Relaxed surfaces of Ca2Rh3Ga5 (Ibam)

Miller indices refer to the conventional cell with roughly a = 9.8 Å, b = 12.9 Å, c = 5.8 Å. A slab's termination, or an adsorbate's site, needn't be the most stable one. Unless it was free, the lattice is the bulk crystal's, which may come from another functional.

A (010) slab with CH3 added as an adsorbate (1 C, 16 Ca, 40 Ga, 3 H and 24 Rh atoms), relaxed in r2SCAN with the first 40 atoms held:
84
Lattice="5.7686 9.7517 0 -5.7686 9.7517 0 0 0 28.9889" pbc="T T F"
Ga -4.326 9.752 6.715
Ga -1.442 9.752 6.715
Ga 1.442 9.752 6.715
Ga 4.326 9.752 6.715
Rh 0 1.238 8.201
Rh -2.884 8.513 8.201
Rh 2.884 8.513 8.201
Rh 0 10.99 8.201
Ca 0 7.233 8.442
Ca -2.884 12.271 8.442
Ca 2.884 12.271 8.442
Ca 0 16.984 8.442
Ga 0 3.642 8.68
Ga -2.884 6.109 8.68
Ga 2.884 6.109 8.68
Ga 0 13.394 8.68
Ga -4.326 9.752 9.897
Ga -1.442 9.752 9.897
Ga 1.442 9.752 9.897
Ga 4.326 9.752 9.897
Rh -1.442 4.876 10.2
Rh 1.442 4.876 10.2
Rh -1.442 14.628 10.2
Rh 1.442 14.628 10.2
Ga 0 6.548 11.38
Ga -2.884 12.955 11.38
Ga 2.884 12.955 11.38
Ga 0 16.3 11.38
Ca 0 2.229 11.678
Ca -2.884 7.523 11.678
Ca 2.884 7.523 11.678
Ca 0 11.981 11.678
Rh 0 8.922 11.777
Rh -2.884 10.581 11.777
Rh 2.884 10.581 11.777
Rh 0 18.674 11.777
Ga -1.442 4.876 12.841
Ga 1.442 4.876 12.841
Ga -1.442 14.628 12.841
Ga 1.442 14.628 12.841
Ga -1.442 9.752 13.645
Ga 1.442 9.741 13.657
Ga -4.327 9.762 13.658
Ga 4.326 9.752 13.663
Rh 0 4.036 14.707
Rh -2.848 5.689 14.71
Rh 2.885 5.715 14.708
Ca 2.883 12.395 14.731
Rh -0.036 13.816 14.711
Ca 0.002 16.861 14.73
Ca 0.002 7.107 14.821
Ca -2.886 12.397 14.821
Ga -0.011 1.659 15.146
Ga -2.888 8.067 15.112
Ga 2.895 8.092 15.145
Ga 0.004 11.437 15.112
Rh -4.344 9.699 16.307
Rh -1.442 9.752 16.266
Rh 1.46 9.805 16.306
Rh 4.326 9.751 16.353
Ga 1.443 14.627 16.519
Ga -1.424 4.823 16.612
Ga 1.442 4.876 16.582
Ga -1.46 14.681 16.612
Ga 2.887 11.193 17.736
Ga -0.003 18.061 17.735
Ga -0.005 8.567 17.804
Ga -2.879 10.938 17.804
Ca -2.867 7.319 18.047
Ca -0.017 12.184 18.046
Ca 0.023 2.303 18.071
Ca 2.861 7.448 18.071
Rh 0.027 6.154 18.242
Rh -2.912 13.351 18.244
Rh 2.699 13.602 18.381
Rh 0.185 15.651 18.379
Ga -1.337 4.798 19.711
Ga 1.441 4.876 19.735
Ga -1.546 14.704 19.713
Ga 1.444 14.623 20.239
C 1.403 14.622 22.213
H 0.735 13.83 22.558
H 2.392 14.442 22.634
H 1.02 15.572 22.587

A (010) slab with S added as an adsorbate (16 Ca, 40 Ga, 24 Rh and 1 S atoms), relaxed in r2SCAN with the first 40 atoms held:
81
Lattice="5.7686 9.7517 0 -5.7686 9.7517 0 0 0 28.9889" pbc="T T F"
Ga -4.326 9.752 6.715
Ga -1.442 9.752 6.715
Ga 1.442 9.752 6.715
Ga 4.326 9.752 6.715
Rh 0 1.238 8.201
Rh -2.884 8.513 8.201
Rh 2.884 8.513 8.201
Rh 0 10.99 8.201
Ca 0 7.233 8.442
Ca -2.884 12.271 8.442
Ca 2.884 12.271 8.442
Ca 0 16.984 8.442
Ga 0 3.642 8.68
Ga -2.884 6.109 8.68
Ga 2.884 6.109 8.68
Ga 0 13.394 8.68
Ga -4.326 9.752 9.897
Ga -1.442 9.752 9.897
Ga 1.442 9.752 9.897
Ga 4.326 9.752 9.897
Rh -1.442 4.876 10.2
Rh 1.442 4.876 10.2
Rh -1.442 14.628 10.2
Rh 1.442 14.628 10.2
Ga 0 6.548 11.38
Ga -2.884 12.955 11.38
Ga 2.884 12.955 11.38
Ga 0 16.3 11.38
Ca 0 2.229 11.678
Ca -2.884 7.523 11.678
Ca 2.884 7.523 11.678
Ca 0 11.981 11.678
Rh 0 8.922 11.777
Rh -2.884 10.581 11.777
Rh 2.884 10.581 11.777
Rh 0 18.674 11.777
Ga -1.442 4.876 12.841
Ga 1.442 4.876 12.841
Ga -1.442 14.628 12.841
Ga 1.442 14.628 12.841
Ga -1.444 9.747 13.641
Ga 1.442 9.752 13.64
Ga 4.328 9.757 13.641
Ga -4.326 9.752 13.689
Rh 0.007 4.036 14.709
Rh -2.891 5.716 14.709
Rh 2.864 5.685 14.71
Rh 0.02 13.818 14.71
Ca -0.009 7.103 14.793
Ca -2.893 12.385 14.778
Ca 2.893 12.4 14.793
Ca 0.008 16.87 14.778
Ga 2.871 8.058 15.084
Ga 0.013 11.445 15.084
Ga -0.013 1.686 15.192
Ga -2.871 8.066 15.192
Rh 4.328 9.703 16.25
Rh -4.326 9.752 16.325
Rh -1.444 9.801 16.25
Rh 1.442 9.752 16.261
Ga -1.442 14.628 16.532
Ga -1.442 4.876 16.6
Ga 1.403 4.86 16.602
Ga 1.481 14.643 16.602
Ga -0.032 8.545 17.771
Ga 2.917 10.958 17.771
Ga -2.769 11.153 17.792
Ga -0.116 18.102 17.792
Ca 2.808 7.349 18.03
Ca 0.077 12.155 18.03
Ca 0.027 2.272 18.212
Ca -2.911 7.48 18.212
Rh -0.023 6.145 18.275
Rh 2.908 13.359 18.275
Rh -2.804 13.572 18.322
Rh -0.08 15.683 18.322
S -4.326 9.752 18.998
Ga -1.442 4.876 19.768
Ga 1.371 4.867 19.783
Ga 1.514 14.637 19.783
Ga -1.442 14.628 19.994

A (010) slab with S added as an adsorbate (16 Ca, 40 Ga, 24 Rh and 1 S atoms), relaxed in r2SCAN with the first 40 atoms held:
81
Lattice="5.7686 9.7517 0 -5.7686 9.7517 0 0 0 28.9889" pbc="T T F"
Ga -4.326 9.752 6.715
Ga -1.442 9.752 6.715
Ga 1.442 9.752 6.715
Ga 4.326 9.752 6.715
Rh 0 1.238 8.201
Rh -2.884 8.513 8.201
Rh 2.884 8.513 8.201
Rh 0 10.99 8.201
Ca 0 7.233 8.442
Ca -2.884 12.271 8.442
Ca 2.884 12.271 8.442
Ca 0 16.984 8.442
Ga 0 3.642 8.68
Ga -2.884 6.109 8.68
Ga 2.884 6.109 8.68
Ga 0 13.394 8.68
Ga -4.326 9.752 9.897
Ga -1.442 9.752 9.897
Ga 1.442 9.752 9.897
Ga 4.326 9.752 9.897
Rh -1.442 4.876 10.2
Rh 1.442 4.876 10.2
Rh -1.442 14.628 10.2
Rh 1.442 14.628 10.2
Ga 0 6.548 11.38
Ga -2.884 12.955 11.38
Ga 2.884 12.955 11.38
Ga 0 16.3 11.38
Ca 0 2.229 11.678
Ca -2.884 7.523 11.678
Ca 2.884 7.523 11.678
Ca 0 11.981 11.678
Rh 0 8.922 11.777
Rh -2.884 10.581 11.777
Rh 2.884 10.581 11.777
Rh 0 18.674 11.777
Ga -1.442 4.876 12.841
Ga 1.442 4.876 12.841
Ga -1.442 14.628 12.841
Ga 1.442 14.628 12.841
Ga -4.337 9.755 13.647
Ga -1.431 9.754 13.647
Ga 1.45 9.726 13.662
Ga 4.318 9.726 13.662
Rh 0.003 4.057 14.717
Rh -2.884 5.701 14.696
Rh 2.884 5.713 14.691
Ca 2.884 12.37 14.728
Rh -0.003 13.809 14.717
Ca -0.002 7.102 14.793
Ca -2.884 12.38 14.784
Ca 0.003 16.855 14.792
Ga -0.01 1.68 15.13
Ga -2.884 8.077 15.11
Ga 0.01 11.433 15.129
Ga 2.884 8.065 15.226
Rh -4.325 9.747 16.282
Rh -1.444 9.749 16.28
Rh 1.452 9.787 16.315
Rh 4.316 9.785 16.317
Ga -1.483 4.818 16.563
Ga 1.479 4.868 16.582
Ga -1.479 14.621 16.582
Ga 1.483 14.57 16.563
Ga 0.005 8.471 17.753
Ga -2.885 10.958 17.819
Ga 2.884 11.134 17.771
Ga -0.005 18.22 17.755
Ca 0.042 2.374 18.079
Ca -2.885 7.351 18.054
Ca -0.042 12.127 18.078
Rh -0.059 6.061 18.185
Rh -2.883 13.378 18.227
Rh 0.059 15.81 18.188
Ca 2.883 7.412 18.303
Rh 2.883 13.517 18.399
Ga 1.428 4.847 19.81
Ga -1.431 14.603 19.811
Ga -1.297 4.808 19.851
Ga 1.299 14.561 19.855
S 2.881 6.278 20.905

A (101) slab (12 Ca, 30 Ga and 18 Rh atoms), relaxed in r2SCAN:
60
Lattice="8.539 0 0 -1.0221 8.4776 0 0 0 29.1102" pbc="T T F"
Rh 3.756 7.012 7.845
Ga 1.151 2.918 8.124
Ca 7.318 5.391 8.245
Ga 1.349 7.269 8.225
Rh 0.639 0.574 8.436
Ca 3.926 1.439 8.453
Ga 7.16 2.138 8.486
Ga 4.211 4.786 8.499
Ga 5.791 8.051 8.612
Rh 1.808 4.973 9.141
Rh 5.629 3.434 9.956
Ga 1.829 0.41 10.542
Ca 3.638 6.911 10.719
Ga 3.243 3.663 10.794
Ga 0.406 6.195 10.791
Rh 7.02 7.926 10.826
Ga 6.124 1.148 10.868
Ca 0.123 2.951 11.05
Ga 6.354 5.507 11.172
Rh 3.759 1.381 11.666
Rh 1.825 4.898 12.447
Ga 7.756 0.734 12.992
Ca 5.415 3.349 13.192
Ga 5.14 0.079 13.324
Ga 2.305 2.593 13.327
Ga -0.542 5.117 13.317
Rh 6.056 6.822 13.31
Ca 0.916 7.852 13.443
Ga 3.742 5.888 13.662
Rh -0.055 2.785 14.149
Rh 3.675 1.297 14.961
Ga 7.394 6.672 15.448
Ca 1.682 4.708 15.667
Ga 1.314 1.489 15.783
Ga 7.019 4.004 15.786
Rh 5.08 5.738 15.8
Ga 3.14 7.443 15.793
Ca 6.743 0.733 15.918
Ga 4.403 3.348 16.119
Rh 0.773 7.662 16.664
Rh -0.14 2.701 17.444
Ga 4.782 7.053 17.938
Ca 3.497 1.132 18.061
Ga 6.034 2.935 18.243
Ga 0.377 0.419 18.316
Rh 4.116 4.634 18.285
Ga 2.192 6.365 18.319
Ca 7.498 5.649 18.391
Ga 1.791 3.673 18.568
Rh 6.53 0.649 19.154
Rh 0.789 7.587 19.97
Ga 5.346 4.509 20.498
Ga 4.998 1.944 20.624
Ga 6.926 7.774 20.612
Ca -0.306 2.643 20.657
Rh 2.981 3.509 20.674
Ga 1.249 5.291 20.885
Ca 3.819 7.169 20.866
Ga 2.469 1.165 20.986
Rh 7.38 5.548 21.265

A (011) slab (8 Ca, 20 Ga and 12 Rh atoms), relaxed in r2SCAN:
40
Lattice="8.539 0 0 -2.9707 8.0056 0 0 0 25.0455" pbc="T T F"
Ga 1.66 1.196 7.689
Ga 6.1 1.489 7.684
Ca 5.365 4.806 8.059
Rh 3.757 2.312 8.208
Rh 8.118 0.325 8.575
Ga 2.017 4.006 8.551
Ca 1.611 7.332 9.091
Ga -0.706 2.645 9.308
Rh -0.075 4.979 9.395
Ga -1.54 6.962 9.529
Ga 5.173 2.353 10.169
Ga 4.381 6.697 10.334
Rh 3.661 4.348 10.555
Ca 1.959 1.816 10.758
Rh 7.067 1.015 11.211
Ga 1.377 4.989 11.309
Rh -0.148 6.999 11.643
Ca 6.718 4.487 11.754
Ga 4.774 0.469 12.077
Ga -2.483 7.627 12.323
Ga 4.154 3.089 12.722
Ga -0.132 2.241 12.968
Ca 3.492 6.229 13.291
Rh 1.819 3.717 13.402
Ga 0.294 5.727 13.736
Rh 6.114 1.696 13.834
Ca 2.683 0.894 14.287
Rh -1.99 6.368 14.491
Ga 5.829 4.02 14.712
Ga 8.008 0.357 14.876
Ga 3.211 3.754 15.516
Rh 1.746 5.737 15.65
Ga 5.348 0.066 15.738
Ca 0.061 3.384 15.955
Rh 5.063 2.386 16.471
Ga -0.346 6.71 16.494
Rh 0.885 0.399 16.838
Ca 4.845 5.91 16.987
Ga 7.08 1.222 17.361
Ga 2.981 1.514 17.356

A (121) slab (12 Ca, 30 Ga and 18 Rh atoms), relaxed in r2SCAN:
60
Lattice="8.539 0 0 -3.6198 10.7364 0 0 0 26.6642" pbc="T T F"
Ca -0.951 5.376 7.752
Ca -2.524 10.205 7.851
Ga -0.203 2.274 8.181
Ga 0.994 9.831 8.569
Rh 6.744 0.375 8.752
Ga 2.489 2.171 8.78
Rh 2.205 4.545 8.753
Ga 5.404 7.269 8.957
Rh -0.791 8.168 8.996
Ga 1.271 6.89 9.16
Ga 4.66 4.603 9.332
Rh 6.689 3.256 9.771
Ga 3.649 8.998 9.84
Rh 2.934 0.286 10.191
Ga 0.405 4.074 10.201
Ga 5.17 1.334 10.317
Rh 3.391 6.537 10.352
Ga -2.197 9.109 10.784
Ca -0.254 0.956 11.187
Ca -1.796 6.061 11.414
Ca 1.003 8.969 11.548
Ca 3.034 3.289 11.64
Ga 1.433 5.949 11.981
Ga 6.202 3.079 12.254
Rh 4.392 8.476 12.28
Rh -0.001 3.936 12.593
Ga 2.389 0.26 12.666
Ga 4.028 6.033 12.748
Rh 4.765 1.116 12.824
Ga 3.052 10.333 13.311
Ga -1.848 8.449 13.353
Rh 0.058 6.93 13.84
Ga 0.795 2.012 13.916
Ga 2.435 7.786 13.998
Rh 4.825 4.109 14.071
Ga -1.379 4.967 14.41
Rh -3.188 10.306 14.384
Ga 3.391 2.096 14.683
Ca 1.79 4.757 15.024
Ca 0.2 9.813 15.116
Ca 6.619 1.985 15.25
Ca 5.077 7.089 15.477
Ga 3.401 9.673 15.88
Rh 1.433 1.509 16.312
Ga -0.347 6.712 16.347
Ga 4.418 3.972 16.463
Rh 1.89 7.759 16.474
Ga -2.445 9.784 16.824
Rh 6.673 4.79 16.893
Ga 0.163 3.443 17.332
Ga 3.553 1.155 17.504
Ga 7.959 0.776 17.707
Rh 1.995 10.614 17.668
Rh 2.619 3.501 17.912
Ga 2.334 5.875 17.884
Rh -1.92 7.671 17.913
Ga 0.21 8.951 18.096
Ga 5.027 5.772 18.483
Ca 3.727 8.577 18.813
Ca 5.775 2.669 18.912
